Crystal record: LaTi2Si2N (I4/mmm)

LaTi2Si2N was derived from LaRu2Si2N (I4/mmm; itself a constructed crystal) by replacing Ru by Ti.

The geometry is from r2SCAN (500 eV cutoff) under symmetry constraints. Values from the hybrid HSE06 follow a separate relaxation.

Computing times, on virtual CPUs of a shared AMD EPYC server
Method | k-points | One run
r2SCAN | 9×9×9 | 24 s on 1 CPU
r2SCAN+D3(BJ) | 9×9×9 | 65 s on 1 CPU
HSE06 | 7×7×7 | 32 s on 4 CPUs
HISS | 7×7×7 | 31 s on 4 CPUs
PBEsol+DMFT (w2dynamics) | 10×10×10 | not given
One run is the wall time to compute the 6-atom cell from scratch, at fixed geometry with those k-points, plus any analysis of its bands, orbitals and charges, which differs between methods. DMFT's k-points and times are for primitive cells, which can have fewer atoms, and one run covers its bands and all the iterations of its loop.

The cell's proportions changed by 25% as it relaxed. The plasma energy is the unscreened one, from the bands' slopes on the Fermi surface, which was sampled on a fine grid of its own, and not on the k-mesh. It is not the plasmon's energy, which is shifted by transitions between bands. Among metals that have been measured, Drude fits to optical data mostly come within 10% of such values for simple and noble metals. They are up to about 40% lower for transition metals and their compounds, and lower still for strongly correlated ones. The mean over directions is a root mean square. The resistivity is only the part that phonons cause in a perfect, ordered crystal, by the Boltzmann equation with harmonic phonons and no thermal expansion. In tests, half of 74 compounds measured 1.1 to 2 times r2SCAN's value, or 1.2 to 2.1 times PBEsol's, in part from their defects. A quarter measured more, carbides often several times as much, and a few about a third less than was computed. With a mean free path under about 3 nm a real metal's resistivity begins to saturate. That is left out, and may be why PBEsol puts titanium's and vanadium's about 25% high. Vanadium's is 60% high in r2SCAN, which makes its coupling too strong. The mean over directions is the inverse of the mean conductivity, and is near a polycrystal's value. HSE06 tends to make a metal's bands too wide and its moments too large, so a GGA is often nearer to measurement.

The crystal is tetragonal (I4/mmm). Its primitive cell in fractional coordinates:
a, b, c = 3.938, 3.938, 7.346 Å; α, β, γ = 105.55°, 74.45°, 90°
N 0.5 0.5 0
Si 0.3727 0.6273 0.2546
Si 0.6273 0.3727 0.7454
Ti 0.75 0.75 0.5
Ti 0.25 0.25 0.5
La 0 0 0

Method | Formation energy (eV/atom) | Volume per atom (Å³) | Resistivity from phonons at 300 K (mean over directions), in μΩ cm | Drude plasma energy (mean over directions), in eV
r2SCAN | −0.691 | 17.57 | 106.4 | 3.19
HSE06 | −0.630 | 17.37 | n/a | n/a

It has no band gap in r2SCAN, and the states at the Fermi level are mainly Ti d. It has none in HSE06 or HISS either. Dynamical mean-field theory (PBEsol+DMFT in w2dynamics; U = 4.6 eV and J = 0.57 eV on Ti d; a static U of 6 eV on N p; no 4f states) describes the paramagnet at 600 K. Such results depend on U and J, and some true Mott insulators stay metals. The paramagnet is a Fermi liquid. It has a mass enhancement of 1.3 and no large unscreened d moment.

At 0 K, r2SCAN finds no imaginary vibration in a supercell of 384 atoms, though the machine-learned potential SevenNet-l3i5 finds it unstable, with imaginary vibration at the zone centre (down to 66i cm⁻¹).